Relaxed structures from a DFT study of one Sn atom on free-standing monolayer 1H-MoTe2 with two Te vacancies, one in each face and as close as they can be

They can include metastable forms and reference structures, such as a clean host or a free molecule. Learned potentials proposed many of the starting structures, and made any amorphous part.

A slab (Mo21SnTe40), relaxed in r2SCAN+rVV10:
62
Lattice="15.928 3.0653 0 -10.6187 12.2614 0 0 0 18" pbc="T T F"
Te -1.701 2.935 6.937
Te 1.702 2.921 6.942
Te 5.301 3.051 6.895
Te 8.888 3.067 6.906
Te 12.545 3.08 6.942
Te -3.532 6.108 6.915
Te 0.001 6.095 6.916
Te 3.519 6.095 6.906
Te 7.078 6.131 6.893
Te 10.634 6.132 6.896
Te -5.343 9.212 6.916
Te -1.771 9.196 6.912
Te 1.783 9.216 6.914
Te 5.299 9.209 6.895
Te 8.826 9.231 6.905
Te -7.228 12.266 6.937
Te -3.565 12.264 6.914
Te 0.028 12.282 6.916
Te 3.616 12.388 6.938
Te 6.986 12.391 6.942
Mo 1.47 0.84 8.739
Mo 5.258 1.028 8.697
Mo 14.464 3.92 8.739
Mo 0 4.041 8.722
Mo 3.524 4.031 8.694
Mo 7.087 4.083 8.688
Mo 10.672 4.103 8.695
Mo -1.763 7.14 8.703
Mo 1.767 7.147 8.698
Mo 5.3 7.147 8.688
Mo 12.407 7.106 8.698
Mo -5.315 7.157 8.699
Mo 8.847 7.163 8.688
Mo -7.121 10.24 8.723
Mo -3.556 10.217 8.703
Mo 0.006 10.231 8.703
Mo 3.568 10.258 8.697
Mo 7.037 10.258 8.695
Mo -1.766 13.285 8.699
Mo 1.807 13.308 8.723
Mo 5.3 13.632 8.739
Te 1.73 2.946 10.484
Te -1.73 2.955 10.489
Te 5.31 3.059 10.487
Te 8.88 3.076 10.48
Te 12.51 3.093 10.484
Te -3.535 6.106 10.485
Te 0.003 6.115 10.5
Te 3.531 6.097 10.479
Te 7.078 6.131 10.48
Te 10.622 6.135 10.488
Te -5.327 9.201 10.5
Te -1.771 9.196 10.491
Te 1.788 9.214 10.485
Te 5.302 9.198 10.488
Te 8.822 9.219 10.48
Te -7.196 12.282 10.488
Te -3.566 12.269 10.486
Te 0.011 12.274 10.5
Te 3.613 12.352 10.488
Te 6.993 12.354 10.484
Sn -0.001 -0.001 11.107

A slab (Mo21SnTe40), relaxed in r2SCAN+rVV10:
62
Lattice="15.928 3.0653 0 -10.6187 12.2614 0 0 0 18" pbc="T T F"
Te -1.696 2.912 6.088
Te 1.694 2.96 6.086
Te 5.301 3.061 6.086
Te 8.89 3.077 6.093
Te 12.565 3.084 6.092
Te -3.543 6.1 6.083
Te -0.012 6.126 6.066
Te 3.517 6.095 6.096
Te 7.077 6.137 6.089
Te 10.632 6.129 6.069
Te -5.351 9.211 6.057
Te -1.786 9.214 6.082
Te 1.783 9.226 6.094
Te 5.294 9.209 6.087
Te 8.806 9.233 6.09
Te -3.592 12.284 6.088
Te -0.007 12.286 6.067
Te 3.577 12.377 6.078
Te -7.281 12.319 6.157
Te 6.91 12.413 6.165
Mo 1.317 0.958 7.884
Mo 5.266 1.052 7.893
Mo 14.557 3.854 7.852
Mo 3.514 4.024 7.882
Mo -0.008 4.077 7.866
Mo 7.084 4.089 7.88
Mo 10.696 4.106 7.867
Mo 12.412 7.088 7.862
Mo -5.327 7.169 7.865
Mo -1.774 7.151 7.863
Mo 1.749 7.151 7.873
Mo 5.29 7.152 7.882
Mo 8.858 7.165 7.876
Mo -7.099 10.228 7.866
Mo -3.585 10.23 7.865
Mo 7.025 10.237 7.893
Mo -0.005 10.251 7.87
Mo 3.568 10.273 7.882
Mo -1.778 13.281 7.876
Mo 1.771 13.297 7.869
Mo 5.102 13.712 7.884
Te -1.698 2.907 9.63
Te 12.573 3.088 9.632
Te -3.539 6.097 9.643
Te -1.788 9.208 9.649
Te -7.3 12.315 9.581
Te 6.905 12.43 9.571
Te 1.681 2.976 9.669
Te 5.309 3.078 9.682
Te 8.903 3.078 9.654
Te -0.021 6.125 9.667
Te 3.509 6.097 9.661
Te 7.083 6.138 9.668
Te 10.644 6.127 9.666
Te -5.337 9.202 9.671
Te 1.773 9.224 9.654
Te 5.28 9.195 9.683
Te 8.83 9.222 9.667
Te -3.57 12.27 9.669
Te -0.003 12.283 9.673
Te 3.559 12.378 9.679
Sn -7.916 10.683 11.943

A slab (Mo21SnTe40), relaxed in r2SCAN+rVV10:
62
Lattice="15.928 3.0653 0 -10.6187 12.2614 0 0 0 18" pbc="T T F"
Te -1.754 3.046 7.123
Te 1.756 3.047 7.128
Te 8.834 3.06 7.134
Te 12.409 3.065 7.128
Te -3.538 6.143 7.133
Te 3.539 6.145 7.134
Te 7.077 6.131 7.14
Te -1.771 9.197 7.13
Te 1.756 9.193 7.133
Te 8.859 9.188 7.134
Te -7.106 12.256 7.122
Te -3.532 12.253 7.133
Te 3.546 12.287 7.123
Te 7.067 12.282 7.128
Te 5.279 3.049 7.271
Te -0.002 6.084 7.279
Te 10.645 6.114 7.27
Te -5.351 9.221 7.278
Te 5.308 9.229 7.27
Te 0.039 12.285 7.28
Mo 2.027 1.169 9.031
Mo -0.003 3.909 8.994
Mo 10.617 3.949 8.973
Mo 7.143 4.127 8.968
Mo -3.418 4.156 8.969
Mo 3.417 4.157 8.972
Mo 13.9 4.238 9.031
Mo -5.311 7.059 8.968
Mo 5.308 7.076 8.968
Mo -1.855 7.201 8.968
Mo 1.85 7.2 8.968
Mo 8.781 7.19 8.968
Mo -0.002 10.122 8.968
Mo -7.235 10.309 8.993
Mo -3.458 10.266 8.968
Mo 3.418 10.291 8.97
Mo 7.197 10.288 8.971
Mo 5.306 12.988 9.031
Mo -5.313 13.142 8.97
Mo -1.853 13.331 8.969
Mo 1.924 13.373 8.994
Sn -0.002 0.001 10.209
Te 5.286 3.053 10.666
Te -0.004 6.108 10.669
Te 10.638 6.119 10.666
Te -5.33 9.21 10.67
Te 5.308 9.221 10.666
Te 0.02 12.272 10.67
Te 8.827 3.06 10.806
Te -3.538 6.147 10.807
Te 7.077 6.131 10.796
Te 3.543 6.151 10.806
Te -1.772 9.196 10.805
Te 1.753 9.192 10.807
Te 8.862 9.182 10.805
Te -3.529 12.251 10.808
Te -1.786 3.086 10.878
Te 1.78 3.089 10.876
Te 12.361 3.065 10.877
Te 3.528 12.239 10.878
Te 7.091 12.24 10.876
Te -7.055 12.264 10.878

A slab (Mo21SnTe40), relaxed in r2SCAN+rVV10:
62
Lattice="15.928 3.0653 0 -10.6187 12.2614 0 0 0 18" pbc="T T F"
Te -1.787 3.086 7.123
Te 1.781 3.089 7.124
Te 12.361 3.065 7.124
Te 3.528 12.238 7.123
Te 7.091 12.24 7.124
Te -7.056 12.264 7.122
Te 8.828 3.06 7.194
Te -3.538 6.147 7.192
Te 7.078 6.132 7.203
Te 3.542 6.151 7.194
Te -1.772 9.196 7.195
Te 1.753 9.192 7.193
Te 8.862 9.182 7.194
Te -3.529 12.251 7.192
Te 5.287 3.054 7.334
Te -0.004 6.107 7.329
Te 10.638 6.119 7.334
Te -5.331 9.21 7.329
Te 5.308 9.221 7.334
Te 0.02 12.272 7.33
Sn -0.002 0.001 7.79
Mo 2.026 1.168 8.97
Mo -0.003 3.909 9.006
Mo 10.617 3.948 9.029
Mo 7.144 4.127 9.031
Mo -3.419 4.156 9.031
Mo 3.418 4.157 9.028
Mo 13.901 4.238 8.97
Mo -5.311 7.058 9.031
Mo 5.308 7.076 9.031
Mo -1.855 7.201 9.032
Mo 1.849 7.2 9.031
Mo 8.78 7.191 9.031
Mo -0.002 10.123 9.032
Mo -7.234 10.309 9.006
Mo -3.459 10.266 9.031
Mo 3.418 10.291 9.031
Mo 7.197 10.288 9.028
Mo 5.305 12.989 8.97
Mo -5.313 13.144 9.03
Mo -1.853 13.331 9.031
Mo 1.924 13.372 9.007
Te 5.28 3.05 10.729
Te -0.002 6.084 10.721
Te 10.645 6.114 10.73
Te -5.351 9.22 10.721
Te 5.308 9.23 10.73
Te 0.039 12.285 10.721
Te -1.753 3.047 10.878
Te 1.756 3.047 10.871
Te 8.834 3.059 10.866
Te 12.409 3.065 10.872
Te -3.538 6.144 10.867
Te 3.539 6.146 10.866
Te 7.078 6.131 10.86
Te -1.772 9.196 10.87
Te 1.755 9.193 10.867
Te 8.859 9.188 10.866
Te -7.106 12.256 10.877
Te -3.532 12.253 10.866
Te 3.546 12.288 10.877
Te 7.067 12.282 10.871
